Relaxed structures from a DFT study of Ti on In's site next to a vacancy of In in In2O3 (Ia-3)

They can include metastable forms and reference structures, such as a clean host or a free molecule. Learned potentials proposed many of the starting structures, and made any amorphous part.

A periodic cell (In62O96Ti, charge -2), relaxed in HSE06:
159
Lattice="-10.1395 0 10.1395 -10.1395 0 -10.1395 0 -10.1395 -10.1395" pbc="T T T"
In -10.538 -10.076 -17.702
O -8.895 -9.013 -16.81
O -11.536 -9.055 -16.16
In -10.192 -7.568 -15.575
In -7.611 -9.771 -15.224
O -13.672 -8.947 -14.065
O -9.006 -8.553 -14.021
O -11.266 -6.663 -13.936
O -6.247 -9.027 -13.635
In -14.877 -10.136 -12.674
In -9.788 -10.126 -12.695
In -4.679 -10.115 -12.658
In -12.684 -7.605 -12.656
In -7.6 -7.602 -12.676
In -10.503 -5.088 -12.68
O -11.328 -9.037 -11.695
O -8.944 -6.186 -11.696
O -14.1 -8.581 -11.314
O -3.87 -8.6 -11.326
O -6.179 -6.661 -11.339
O -11.252 -3.51 -11.329
O -8.566 -8.95 -11.246
O -11.708 -6.269 -11.205
In -10.14 -7.605 -10.481
In -12.678 -9.796 -10.138
In -7.595 -5.432 -10.126
In -12.677 -4.719 -10.133
Ti -2.512 -9.824 -10.049
In -15.217 -7.603 -9.794
In -4.994 -7.615 -9.803
In -10.171 -2.522 -9.787
O -1.096 -8.879 -9.166
O -3.67 -6.17 -9.173
O -11.853 -1.21 -9.126
O -16.782 -8.943 -9.036
O -6.574 -8.944 -9.027
O -13.652 -6.259 -9.016
O -8.588 -3.877 -9.031
O -3.831 -9.42 -8.908
O -11.261 -8.573 -8.941
O -9.042 -6.653 -8.933
O -14.108 -3.507 -8.937
O -14.02 -9.018 -8.571
O -16.408 -6.18 -8.581
O -6.318 -6.194 -8.562
O -11.343 -3.947 -8.568
O -9.021 -1.122 -8.559
In -15.564 -10.134 -7.604
In -10.475 -10.138 -7.611
In -17.744 -7.596 -7.606
In -12.675 -7.604 -7.605
In -7.578 -7.609 -7.601
In -14.873 -5.073 -7.599
In -9.792 -5.072 -7.611
In -4.694 -5.116 -7.622
In -12.698 -2.531 -7.605
In -7.621 -2.532 -7.604
O -6.263 -3.936 -6.659
O -8.933 -9.027 -6.643
O -11.334 -6.18 -6.641
O -16.394 -3.951 -6.634
O -14.02 -1.112 -6.614
O -1.069 -6.004 -6.435
O -16.296 -8.568 -6.267
O -6.165 -8.615 -6.276
O -14.089 -6.635 -6.262
O -9.021 -3.517 -6.262
O -11.269 -1.63 -6.303
O -11.695 -8.939 -6.19
O -18.636 -6.262 -6.197
O -8.57 -6.27 -6.18
O -13.653 -3.882 -6.177
O -3.48 -3.801 -6.192
O -6.641 -1.188 -6.187
O -4.141 -6.441 -6.122
In -10.13 -7.603 -5.421
In -15.21 -2.533 -5.402
In -5.055 -2.537 -5.432
In -7.6 -9.81 -5.071
In -12.672 -5.416 -5.066
In -2.568 -5.44 -5.109
In -17.741 -4.728 -5.07
In -7.576 -4.725 -5.086
In -12.661 -0.32 -5.058
In -15.205 -7.605 -4.72
In -5.074 -7.584 -4.721
In -10.142 -2.537 -4.738
O -13.631 -8.936 -3.978
O -11.703 -3.885 -3.958
O -8.565 -1.188 -3.962
O -9.04 -8.586 -3.879
O -11.245 -6.64 -3.883
O -16.757 -6.258 -3.946
O -6.668 -6.255 -3.923
O -1.588 -3.879 -3.935
O -16.328 -3.503 -3.868
O -6.173 -3.496 -3.878
O -14.089 -1.565 -3.872
O -3.955 -1.553 -3.861
O -6.283 -9.02 -3.503
O -14.004 -6.187 -3.498
O -19.09 -3.966 -3.498
O -8.938 -3.949 -3.509
O -11.32 -1.14 -3.493
O -3.879 -6.185 -3.404
In -12.658 -7.618 -2.533
In -7.623 -7.605 -2.533
In -15.549 -5.079 -2.517
In -10.476 -5.07 -2.536
In -5.417 -5.064 -2.519
In -17.756 -2.541 -2.53
In -12.674 -2.536 -2.534
In -7.589 -2.529 -2.543
In -2.522 -2.521 -2.53
O -11.42 -9.101 -1.565
O -8.954 -6.193 -1.562
O -14.021 -3.934 -1.586
O -16.417 -1.112 -1.563
O -6.218 -1.11 -1.561
O -3.88 -3.908 -1.545
O -6.203 -6.641 -1.181
O -11.255 -3.507 -1.204
O -19.178 -1.57 -1.189
O -9.001 -1.564 -1.2
O -8.601 -8.949 -1.127
O -11.684 -6.273 -1.13
O -16.781 -3.881 -1.109
O -6.635 -3.869 -1.11
O -13.649 -1.186 -1.118
O -3.393 -1.121 -1.084
In -10.182 -7.633 -0.326
In -15.218 -2.529 -0.34
In -5.037 -2.498 -0.34
In -7.626 -5.418 -0.001
In -12.694 -4.743 0.004
In -17.786 -0.34 0.012
In -7.582 -0.338 -0.001
In -10.137 -2.538 0.332
O -8.577 -3.881 1.121
O -11.691 -1.182 1.105
O -9.057 -6.65 1.191
O -14.094 -3.436 1.193
O -16.367 -1.55 1.188
O -6.195 -1.583 1.192
O -11.332 -3.937 1.535
O -8.936 -1.107 1.554
In -12.671 -2.528 2.524
In -7.605 -2.539 2.535
In -5.378 -0.017 2.517
In -9.817 -5.068 2.554
O -14.012 -1.075 3.502
O -9 -3.477 3.882
O -11.243 -1.555 3.864
O -6.634 -1.206 3.952
In -12.674 -0.343 5.059
In -10.156 -2.563 5.409
O -8.58 -1.2 6.192
O -11.33 -1.122 6.608
In -9.826 -0.004 7.609

A periodic cell (In62O96Ti, charge -2), relaxed in DD-r2SCAN (23.2% exact exchange):
159
Lattice="-10.079 0 10.079 -10.079 0 -10.079 0 -10.079 -10.079" pbc="T T T"
In -10.477 -10.016 -17.597
O -8.84 -8.965 -16.713
O -11.468 -8.998 -16.059
In -10.129 -7.52 -15.483
In -7.566 -9.713 -15.135
O -13.592 -8.895 -13.983
O -8.954 -8.5 -13.937
O -11.194 -6.626 -13.851
O -6.212 -8.976 -13.556
In -14.79 -10.077 -12.596
In -9.731 -10.065 -12.622
In -4.653 -10.055 -12.584
In -12.606 -7.563 -12.581
In -7.555 -7.557 -12.601
In -10.44 -5.059 -12.603
O -11.263 -8.987 -11.626
O -8.888 -6.146 -11.625
O -3.85 -8.548 -11.261
O -6.138 -6.625 -11.271
O -11.183 -3.49 -11.263
O -8.516 -8.894 -11.178
O -14.019 -8.53 -11.249
O -11.639 -6.235 -11.136
In -10.079 -7.561 -10.418
In -12.602 -9.739 -10.077
In -7.549 -5.4 -10.064
In -12.602 -4.692 -10.074
Ti -2.497 -9.761 -9.996
In -15.125 -7.557 -9.737
In -4.965 -7.574 -9.737
In -10.11 -2.507 -9.729
O -1.091 -8.817 -9.106
O -3.645 -6.135 -9.123
O -11.778 -1.202 -9.071
O -16.681 -8.888 -8.987
O -6.543 -8.889 -8.973
O -13.57 -6.224 -8.965
O -8.537 -3.852 -8.981
O -3.817 -9.358 -8.852
O -11.191 -8.521 -8.885
O -8.991 -6.613 -8.876
O -14.027 -3.486 -8.882
O -13.934 -8.967 -8.519
O -6.281 -6.154 -8.509
O -16.312 -6.14 -8.53
O -11.278 -3.926 -8.516
O -8.964 -1.113 -8.508
In -15.47 -10.075 -7.561
In -10.412 -10.077 -7.565
In -17.638 -7.552 -7.563
In -12.6 -7.559 -7.559
In -7.534 -7.564 -7.553
In -4.664 -5.082 -7.579
In -14.785 -5.043 -7.553
In -9.734 -5.041 -7.565
In -12.623 -2.516 -7.56
In -7.576 -2.516 -7.559
O -8.879 -8.976 -6.601
O -11.268 -6.141 -6.601
O -16.298 -3.931 -6.593
O -6.226 -3.914 -6.621
O -13.935 -1.105 -6.573
O -1.066 -5.962 -6.397
O -11.199 -1.62 -6.267
O -6.129 -8.565 -6.237
O -16.196 -8.516 -6.234
O -14.007 -6.595 -6.227
O -18.525 -6.228 -6.158
O -8.969 -3.496 -6.227
O -11.626 -8.884 -6.15
O -4.123 -6.404 -6.089
O -8.519 -6.234 -6.14
O -13.571 -3.857 -6.138
O -3.457 -3.777 -6.149
O -6.6 -1.182 -6.148
In -10.07 -7.559 -5.388
In -15.12 -2.52 -5.368
In -5.024 -2.522 -5.399
In -2.556 -5.41 -5.077
In -7.529 -4.698 -5.056
In -7.557 -9.754 -5.039
In -12.596 -5.383 -5.037
In -17.636 -4.701 -5.038
In -12.588 -0.319 -5.028
In -15.114 -7.559 -4.694
In -5.045 -7.543 -4.692
In -10.08 -2.52 -4.711
O -13.549 -8.879 -3.957
O -8.99 -8.536 -3.852
O -11.176 -6.601 -3.858
O -16.657 -6.223 -3.924
O -6.628 -6.221 -3.902
O -11.632 -3.859 -3.938
O -1.58 -3.857 -3.914
O -6.132 -3.475 -3.854
O -8.513 -1.183 -3.942
O -16.228 -3.484 -3.841
O -14.009 -1.557 -3.845
O -3.935 -1.544 -3.837
O -6.249 -8.971 -3.479
O -13.919 -6.147 -3.477
O -18.975 -3.946 -3.476
O -8.881 -3.927 -3.489
O -11.255 -1.13 -3.472
O -3.853 -6.147 -3.385
In -12.583 -7.57 -2.518
In -7.578 -7.561 -2.517
In -15.454 -5.051 -2.499
In -10.411 -5.039 -2.523
In -5.384 -5.033 -2.505
In -17.651 -2.528 -2.513
In -12.598 -2.521 -2.519
In -7.543 -2.513 -2.529
In -2.508 -2.507 -2.516
O -11.355 -9.051 -1.555
O -8.897 -6.152 -1.553
O -13.934 -3.913 -1.575
O -16.324 -1.104 -1.552
O -6.184 -1.1 -1.553
O -3.856 -3.887 -1.537
O -6.162 -6.601 -1.177
O -11.182 -3.485 -1.2
O -19.067 -1.562 -1.184
O -8.95 -1.553 -1.197
O -8.552 -8.894 -1.116
O -11.614 -6.236 -1.124
O -16.681 -3.857 -1.099
O -6.595 -3.842 -1.101
O -13.568 -1.182 -1.107
O -3.375 -1.117 -1.076
In -10.121 -7.584 -0.324
In -15.127 -2.515 -0.336
In -5.007 -2.482 -0.337
In -7.578 -5.383 -0.002
In -12.613 -4.714 0.004
In -17.681 -0.338 0.013
In -7.538 -0.335 -0.001
In -10.075 -2.521 0.329
O -8.524 -3.855 1.11
O -11.621 -1.177 1.096
O -9.003 -6.61 1.185
O -14.011 -3.415 1.189
O -6.155 -1.573 1.188
O -16.265 -1.542 1.183
O -11.263 -3.914 1.525
O -8.881 -1.098 1.545
In -9.757 -5.038 2.536
In -12.593 -2.514 2.511
In -7.559 -2.523 2.52
In -5.347 -0.016 2.505
O -13.925 -1.067 3.48
O -11.171 -1.547 3.839
O -8.948 -3.458 3.857
O -6.595 -1.201 3.933
In -12.598 -0.341 5.029
In -10.097 -2.551 5.375
O -8.53 -1.198 6.152
O -11.265 -1.114 6.57
In -9.768 -0.006 7.564

A periodic cell (In62O96Ti, charge -2), relaxed in r2SCAN:
159
Lattice="-10.1569 0 10.1569 -10.1569 0 -10.1569 0 -10.1569 -10.1569" pbc="T T T"
In -10.56 -10.095 -17.732
O -8.913 -9.031 -16.841
O -11.571 -9.06 -16.196
In -10.209 -7.581 -15.607
In -7.625 -9.788 -15.251
O -13.694 -8.964 -14.09
O -9.024 -8.565 -14.047
O -11.284 -6.678 -13.965
O -6.26 -9.045 -13.658
In -14.903 -10.155 -12.694
In -9.805 -10.143 -12.718
In -4.687 -10.132 -12.68
In -12.705 -7.621 -12.679
In -7.613 -7.616 -12.698
In -10.522 -5.098 -12.702
O -11.349 -9.054 -11.717
O -8.959 -6.195 -11.717
O -6.187 -6.676 -11.356
O -8.58 -8.964 -11.266
O -14.126 -8.594 -11.335
O -3.878 -8.613 -11.345
O -11.271 -3.515 -11.349
O -11.729 -6.281 -11.226
In -10.157 -7.619 -10.499
In -12.7 -9.813 -10.155
In -12.699 -4.728 -10.151
Ti -2.514 -9.833 -10.069
In -7.606 -5.443 -10.143
In -15.243 -7.615 -9.811
In -5 -7.63 -9.811
In -10.189 -2.526 -9.803
O -1.098 -8.882 -9.175
O -3.659 -6.189 -9.181
O -16.813 -8.958 -9.054
O -11.871 -1.209 -9.137
O -6.593 -8.959 -9.041
O -11.279 -8.585 -8.956
O -13.673 -6.27 -9.033
O -8.601 -3.883 -9.049
O -14.133 -3.512 -8.952
O -3.844 -9.424 -8.915
O -9.057 -6.666 -8.947
O -14.044 -9.035 -8.583
O -16.437 -6.189 -8.594
O -6.322 -6.205 -8.575
O -11.363 -3.955 -8.58
O -9.036 -1.122 -8.572
In -15.591 -10.153 -7.618
In -10.493 -10.155 -7.624
In -17.775 -7.61 -7.621
In -12.697 -7.617 -7.618
In -7.591 -7.623 -7.613
In -14.899 -5.082 -7.611
In -9.808 -5.081 -7.624
In -4.696 -5.124 -7.636
In -12.721 -2.536 -7.618
In -7.634 -2.536 -7.617
O -8.949 -9.044 -6.654
O -11.354 -6.19 -6.654
O -6.272 -3.945 -6.673
O -16.423 -3.959 -6.646
O -14.044 -1.114 -6.627
O -1.081 -6.02 -6.46
O -16.325 -8.581 -6.28
O -6.178 -8.629 -6.284
O -14.114 -6.648 -6.273
O -9.037 -3.522 -6.274
O -11.288 -1.632 -6.312
O -11.718 -8.954 -6.199
O -18.67 -6.274 -6.206
O -8.583 -6.281 -6.19
O -13.674 -3.888 -6.187
O -3.483 -3.812 -6.2
O -6.653 -1.191 -6.196
O -4.142 -6.468 -6.143
In -10.148 -7.617 -5.43
In -15.237 -2.538 -5.411
In -5.063 -2.542 -5.442
In -7.615 -9.828 -5.078
In -2.573 -5.455 -5.117
In -12.694 -5.425 -5.075
In -17.772 -4.736 -5.078
In -7.588 -4.733 -5.095
In -12.684 -0.32 -5.067
In -15.232 -7.618 -4.729
In -5.083 -7.599 -4.729
In -10.158 -2.54 -4.746
O -13.653 -8.95 -3.986
O -16.788 -6.269 -3.954
O -11.724 -3.89 -3.966
O -8.578 -1.191 -3.971
O -9.058 -8.6 -3.884
O -11.264 -6.653 -3.889
O -6.68 -6.267 -3.931
O -1.593 -3.888 -3.944
O -16.355 -3.508 -3.872
O -6.181 -3.501 -3.885
O -14.115 -1.569 -3.878
O -3.964 -1.558 -3.868
O -6.295 -9.038 -3.506
O -14.028 -6.196 -3.503
O -19.123 -3.975 -3.502
O -8.951 -3.957 -3.514
O -11.341 -1.14 -3.498
O -3.885 -6.196 -3.413
In -12.681 -7.629 -2.537
In -7.636 -7.619 -2.537
In -15.575 -5.089 -2.52
In -10.493 -5.078 -2.542
In -5.426 -5.073 -2.524
In -17.788 -2.547 -2.533
In -12.696 -2.54 -2.539
In -7.601 -2.533 -2.548
In -2.527 -2.526 -2.535
O -11.443 -9.118 -1.564
O -8.968 -6.202 -1.566
O -14.044 -3.942 -1.589
O -3.886 -3.917 -1.551
O -16.448 -1.113 -1.566
O -6.23 -1.109 -1.566
O -6.212 -6.653 -1.185
O -11.272 -3.511 -1.207
O -19.214 -1.575 -1.192
O -9.018 -1.566 -1.204
O -8.616 -8.964 -1.127
O -11.706 -6.281 -1.134
O -16.811 -3.888 -1.109
O -6.646 -3.873 -1.109
O -13.672 -1.19 -1.118
O -3.397 -1.124 -1.084
In -10.198 -7.642 -0.328
In -15.244 -2.534 -0.34
In -5.044 -2.5 -0.34
In -7.637 -5.425 -0.001
In -12.713 -4.751 0.004
In -17.818 -0.341 0.013
In -7.596 -0.338 -0.001
In -10.153 -2.541 0.332
O -8.59 -3.886 1.122
O -11.713 -1.184 1.106
O -9.071 -6.662 1.193
O -14.118 -3.444 1.196
O -16.393 -1.555 1.191
O -6.203 -1.586 1.195
O -11.351 -3.943 1.54
O -8.951 -1.108 1.559
In -12.691 -2.533 2.53
In -7.617 -2.543 2.539
In -5.389 -0.015 2.524
In -9.834 -5.076 2.557
O -14.035 -1.079 3.505
O -9.017 -3.483 3.888
O -11.261 -1.56 3.871
O -6.647 -1.208 3.961
In -12.696 -0.344 5.068
In -10.175 -2.569 5.418
O -8.595 -1.204 6.202
O -11.351 -1.123 6.622
In -9.844 -0.004 7.623
